Relaxed structures from a DFT study of CH3C(O)2CHC(CH3)O adsorbed on Rh(111)

They can include metastable forms and reference structures, such as a clean host or a free molecule. Learned potentials proposed many of the starting structures, and made any amorphous part.

A slab (C5H7O3Rh64), relaxed in rev-vdW-DF2 with the first 32 atoms held:
79
Lattice="10.7803 0 0 -5.3901 9.336 0 0 0 25" pbc="T T F"
Rh 0 1.556 6
Rh 2.695 1.556 6
Rh 5.39 1.556 6
Rh 8.085 1.556 6
Rh -1.347 3.89 6
Rh 1.347 3.89 6
Rh 4.043 3.89 6
Rh 6.738 3.89 6
Rh -2.695 6.224 6
Rh 0 6.224 6
Rh 2.695 6.224 6
Rh 5.39 6.224 6
Rh -4.043 8.558 6
Rh -1.348 8.558 6
Rh 1.348 8.558 6
Rh 4.043 8.558 6
Rh 1.347 0.778 8.2
Rh 4.043 0.778 8.2
Rh 6.738 0.778 8.2
Rh 9.433 0.778 8.2
Rh 0 3.112 8.2
Rh 2.695 3.112 8.2
Rh 5.39 3.112 8.2
Rh 8.085 3.112 8.2
Rh -1.347 5.446 8.2
Rh 1.347 5.446 8.2
Rh 4.043 5.446 8.2
Rh 6.738 5.446 8.2
Rh -2.695 7.78 8.2
Rh 0 7.78 8.2
Rh 2.695 7.78 8.2
Rh 5.39 7.78 8.2
Rh 2.693 0.006 10.357
Rh 1.333 2.336 10.366
Rh 4.049 2.338 10.359
Rh 6.75 2.323 10.386
Rh 9.41 2.323 10.384
Rh 0 4.676 10.36
Rh 2.693 4.703 10.389
Rh 5.384 4.673 10.357
Rh 8.083 4.67 10.359
Rh -1.346 7.009 10.356
Rh 1.345 7.016 10.381
Rh 4.019 7.016 10.403
Rh 6.729 7.009 10.359
Rh 0.016 9.331 10.381
Rh 2.688 9.334 10.398
Rh 5.366 9.331 10.375
Rh 0.026 1.577 12.54
Rh 2.695 1.567 12.524
Rh 5.357 1.571 12.526
Rh -1.343 3.914 12.521
Rh 1.347 3.888 12.516
Rh 4.044 3.883 12.523
Rh 6.726 3.912 12.524
Rh -2.702 6.228 12.518
Rh -0.038 6.22 12.517
Rh 5.415 6.209 12.523
Rh 4.089 8.547 12.545
Rh -4.011 8.566 12.52
Rh -1.369 8.573 12.521
Rh 8.069 1.602 12.578
Rh 2.703 6.224 12.614
Rh 1.312 8.568 12.659
O 8.365 1.482 14.515
O 4.147 8.816 14.477
O 2.457 6.496 14.636
C 1.71 8.8 14.743
C 1.523 7.375 14.864
C 8.446 0.165 15.026
H -0.061 5.9 15.069
H 6.274 0.046 15.171
C 0.273 6.847 15.528
H -0.548 7.575 15.525
C 8.688 0.27 16.536
H 0.539 6.614 16.575
H 9.626 0.817 16.702
H 7.863 0.814 17.015
H 3.384 8.599 16.968

A slab (C5H7O3Rh64), relaxed in rev-vdW-DF2 with the first 32 atoms held:
79
Lattice="10.7803 0 0 -5.3901 9.336 0 0 0 25" pbc="T T F"
Rh 0 1.556 6
Rh 2.695 1.556 6
Rh 5.39 1.556 6
Rh 8.085 1.556 6
Rh -1.347 3.89 6
Rh 1.347 3.89 6
Rh 4.043 3.89 6
Rh 6.738 3.89 6
Rh -2.695 6.224 6
Rh 0 6.224 6
Rh 2.695 6.224 6
Rh 5.39 6.224 6
Rh -4.043 8.558 6
Rh -1.348 8.558 6
Rh 1.348 8.558 6
Rh 4.043 8.558 6
Rh 1.347 0.778 8.2
Rh 4.043 0.778 8.2
Rh 6.738 0.778 8.2
Rh 9.433 0.778 8.2
Rh 0 3.112 8.2
Rh 2.695 3.112 8.2
Rh 5.39 3.112 8.2
Rh 8.085 3.112 8.2
Rh -1.347 5.446 8.2
Rh 1.347 5.446 8.2
Rh 4.043 5.446 8.2
Rh 6.738 5.446 8.2
Rh -2.695 7.78 8.2
Rh 0 7.78 8.2
Rh 2.695 7.78 8.2
Rh 5.39 7.78 8.2
Rh 2.702 0 10.369
Rh 10.77 0.004 10.363
Rh 1.366 2.327 10.403
Rh 4.04 2.334 10.357
Rh 6.719 2.321 10.378
Rh 9.427 2.331 10.364
Rh 0.003 4.688 10.395
Rh 2.688 4.681 10.364
Rh 5.384 4.673 10.357
Rh 8.085 4.665 10.352
Rh -4.044 7.01 10.356
Rh -1.328 6.993 10.377
Rh 1.34 7.019 10.384
Rh 4.031 7.013 10.359
Rh -0.013 9.334 10.384
Rh 2.662 9.323 10.393
Rh -0.004 1.561 12.535
Rh 8.082 1.574 12.524
Rh -1.36 3.879 12.527
Rh 1.34 3.894 12.534
Rh 4.033 3.945 12.51
Rh 6.737 3.9 12.515
Rh -2.733 6.188 12.511
Rh 2.714 6.233 12.521
Rh 5.386 6.236 12.52
Rh -1.452 8.493 12.482
Rh -4.101 8.571 12.525
Rh 4.027 8.575 12.533
Rh 2.717 1.583 12.626
Rh 5.383 1.611 12.551
Rh -0.012 6.228 12.618
Rh 1.314 8.6 12.734
O 4.303 1.445 14.251
O -1.761 8.568 14.43
O 0.241 6.636 14.594
C 0.596 9.057 14.722
C 1.033 7.678 14.8
C 4.518 0.156 14.931
H 2.808 6.47 15.097
H 6.686 0.429 15.183
C 2.314 7.355 15.536
H 3.017 8.199 15.541
C 4.226 0.388 16.412
H 3.189 0.739 16.511
H 2.053 7.098 16.579
H 4.906 1.145 16.825
H -1.049 8.78 16.962

A slab (C5H7O3Rh64), relaxed in rev-vdW-DF2 with the first 32 atoms held:
79
Lattice="10.7803 0 0 -5.3901 9.336 0 0 0 25" pbc="T T F"
Rh 0 1.556 6
Rh 2.695 1.556 6
Rh 5.39 1.556 6
Rh 8.085 1.556 6
Rh -1.347 3.89 6
Rh 1.347 3.89 6
Rh 4.043 3.89 6
Rh 6.738 3.89 6
Rh -2.695 6.224 6
Rh 0 6.224 6
Rh 2.695 6.224 6
Rh 5.39 6.224 6
Rh -4.043 8.558 6
Rh -1.348 8.558 6
Rh 1.348 8.558 6
Rh 4.043 8.558 6
Rh 1.347 0.778 8.2
Rh 4.043 0.778 8.2
Rh 6.738 0.778 8.2
Rh 9.433 0.778 8.2
Rh 0 3.112 8.2
Rh 2.695 3.112 8.2
Rh 5.39 3.112 8.2
Rh 8.085 3.112 8.2
Rh -1.347 5.446 8.2
Rh 1.347 5.446 8.2
Rh 4.043 5.446 8.2
Rh 6.738 5.446 8.2
Rh -2.695 7.78 8.2
Rh 0 7.78 8.2
Rh 2.695 7.78 8.2
Rh 5.39 7.78 8.2
Rh 2.691 0 10.356
Rh 5.388 0.009 10.369
Rh 10.773 0 10.357
Rh 1.349 2.335 10.357
Rh 4.048 2.342 10.366
Rh 6.737 2.346 10.366
Rh -1.352 2.357 10.393
Rh -0.004 4.667 10.362
Rh 2.717 4.659 10.392
Rh 5.392 4.67 10.373
Rh 8.063 4.657 10.391
Rh -1.364 6.994 10.358
Rh 1.323 6.977 10.403
Rh 4.049 6.993 10.382
Rh 6.719 6.993 10.372
Rh 2.688 9.335 10.358
Rh 0.014 1.542 12.527
Rh 2.689 1.547 12.525
Rh 5.402 1.515 12.523
Rh 8.107 1.526 12.522
Rh 1.4 3.865 12.523
Rh 2.68 6.238 12.533
Rh -2.705 6.274 12.539
Rh -4.041 8.586 12.516
Rh -1.348 8.581 12.514
Rh 1.339 8.55 12.528
Rh 4.029 8.575 12.523
Rh -1.283 3.857 12.562
Rh 4.031 3.92 12.592
Rh -0.009 6.21 12.606
Rh 5.388 6.287 12.583
Rh 6.786 3.87 12.681
O 5.335 3.649 14.161
O -1.084 5.132 14.271
C -2.352 5.64 14.514
C 7.404 4.567 14.586
O 5.425 6 14.58
H 7.807 3.644 15.035
C 5.943 4.822 14.99
H -1.625 7.54 15.237
C -2.376 6.781 15.504
H -3.371 7.244 15.535
C 5.59 4.544 16.44
H -2.128 6.39 16.508
H 4.498 4.574 16.551
H 5.962 3.557 16.745
H 6.035 5.317 17.083

A slab (C5H7O3Rh64), relaxed in rev-vdW-DF2 with the first 32 atoms held:
79
Lattice="10.7803 0 0 -5.3901 9.336 0 0 0 25" pbc="T T F"
Rh 0 1.556 6
Rh 2.695 1.556 6
Rh 5.39 1.556 6
Rh 8.085 1.556 6
Rh -1.347 3.89 6
Rh 1.347 3.89 6
Rh 4.043 3.89 6
Rh 6.738 3.89 6
Rh -2.695 6.224 6
Rh 0 6.224 6
Rh 2.695 6.224 6
Rh 5.39 6.224 6
Rh -4.043 8.558 6
Rh -1.348 8.558 6
Rh 1.348 8.558 6
Rh 4.043 8.558 6
Rh 1.347 0.778 8.2
Rh 4.043 0.778 8.2
Rh 6.738 0.778 8.2
Rh 9.433 0.778 8.2
Rh 0 3.112 8.2
Rh 2.695 3.112 8.2
Rh 5.39 3.112 8.2
Rh 8.085 3.112 8.2
Rh -1.347 5.446 8.2
Rh 1.347 5.446 8.2
Rh 4.043 5.446 8.2
Rh 6.738 5.446 8.2
Rh -2.695 7.78 8.2
Rh 0 7.78 8.2
Rh 2.695 7.78 8.2
Rh 5.39 7.78 8.2
Rh 2.686 0.003 10.363
Rh 10.763 0.01 10.401
Rh 1.33 2.33 10.38
Rh 4.04 2.334 10.354
Rh 6.746 2.327 10.366
Rh 9.434 2.33 10.393
Rh -0.006 4.67 10.361
Rh 2.685 4.675 10.36
Rh 5.385 4.67 10.358
Rh 8.083 4.664 10.359
Rh -1.35 7.008 10.36
Rh 1.344 7.021 10.388
Rh 4.036 7.015 10.374
Rh 6.729 7.01 10.362
Rh 0.01 9.335 10.375
Rh 2.695 9.334 10.405
Rh 2.701 1.566 12.522
Rh 5.356 1.59 12.51
Rh -1.367 3.923 12.528
Rh 1.342 3.901 12.524
Rh 4.029 3.895 12.524
Rh 6.722 3.902 12.522
Rh -2.699 6.227 12.522
Rh -0.011 6.222 12.524
Rh 2.689 6.201 12.524
Rh 5.392 6.205 12.521
Rh -4.017 8.545 12.534
Rh -1.364 8.558 12.52
Rh -0.014 1.57 12.591
Rh 8.055 1.574 12.61
Rh 4.051 8.546 12.565
Rh 1.336 8.561 12.61
O -0.163 1.419 14.547
O 4.204 8.661 14.519
C 8.203 1.347 14.693
O 1.21 8.88 14.675
C 9.577 0.62 15.038
H 8.255 2.349 15.147
C 7.019 0.624 15.179
H 5.738 2.094 16.003
C 6.249 1.175 16.343
C 9.776 0.505 16.556
H -0.017 0.062 16.741
H 5.496 0.457 16.689
H 9.737 1.499 17.022
H 3.616 9.19 16.992
H 6.92 1.467 17.164

A slab (C5H7O3Rh64), relaxed in rev-vdW-DF2 with the first 32 atoms held:
79
Lattice="10.7803 0 0 -5.3901 9.336 0 0 0 25" pbc="T T F"
Rh 0 1.556 6
Rh 2.695 1.556 6
Rh 5.39 1.556 6
Rh 8.085 1.556 6
Rh -1.347 3.89 6
Rh 1.347 3.89 6
Rh 4.043 3.89 6
Rh 6.738 3.89 6
Rh -2.695 6.224 6
Rh 0 6.224 6
Rh 2.695 6.224 6
Rh 5.39 6.224 6
Rh -4.043 8.558 6
Rh -1.348 8.558 6
Rh 1.348 8.558 6
Rh 4.043 8.558 6
Rh 1.347 0.778 8.2
Rh 4.043 0.778 8.2
Rh 6.738 0.778 8.2
Rh 9.433 0.778 8.2
Rh 0 3.112 8.2
Rh 2.695 3.112 8.2
Rh 5.39 3.112 8.2
Rh 8.085 3.112 8.2
Rh -1.347 5.446 8.2
Rh 1.347 5.446 8.2
Rh 4.043 5.446 8.2
Rh 6.738 5.446 8.2
Rh -2.695 7.78 8.2
Rh 0 7.78 8.2
Rh 2.695 7.78 8.2
Rh 5.39 7.78 8.2
Rh -0.004 0.011 10.357
Rh 2.691 0.003 10.359
Rh 5.388 0.004 10.359
Rh 8.077 0.006 10.359
Rh -1.352 2.35 10.373
Rh 4.039 2.338 10.364
Rh 1.338 2.358 10.384
Rh 6.736 2.353 10.386
Rh -2.695 4.673 10.368
Rh -0.008 4.671 10.383
Rh 2.671 4.657 10.395
Rh 5.401 4.659 10.397
Rh -4.036 6.995 10.353
Rh -1.334 6.988 10.388
Rh 1.325 6.988 10.39
Rh 4.028 6.991 10.358
Rh -0.005 1.525 12.522
Rh 2.695 1.544 12.526
Rh 5.377 1.546 12.525
Rh 8.087 1.526 12.521
Rh -1.367 3.892 12.549
Rh 4.042 3.885 12.532
Rh 2.715 6.243 12.531
Rh 5.371 6.249 12.52
Rh -2.73 6.268 12.526
Rh -4.056 8.562 12.519
Rh -1.363 8.584 12.524
Rh 1.35 8.576 12.524
Rh 4.039 8.558 12.522
Rh 1.349 3.874 12.6
Rh 6.729 3.884 12.615
Rh -0.008 6.259 12.603
O 1.084 3.917 14.54
O 0.095 6.033 14.56
C -1.305 4.044 14.656
O 7.092 4.028 14.659
H -1.329 2.974 14.923
C -2.596 4.679 14.895
C 0.034 4.716 15.053
H -3.668 6.503 15.291
H -1.874 6.633 15.522
C -2.755 5.988 15.622
C 0.255 4.764 16.57
H -2.89 5.74 16.692
H 1.241 5.207 16.763
H 0.233 3.745 16.979
H -0.513 5.373 17.063
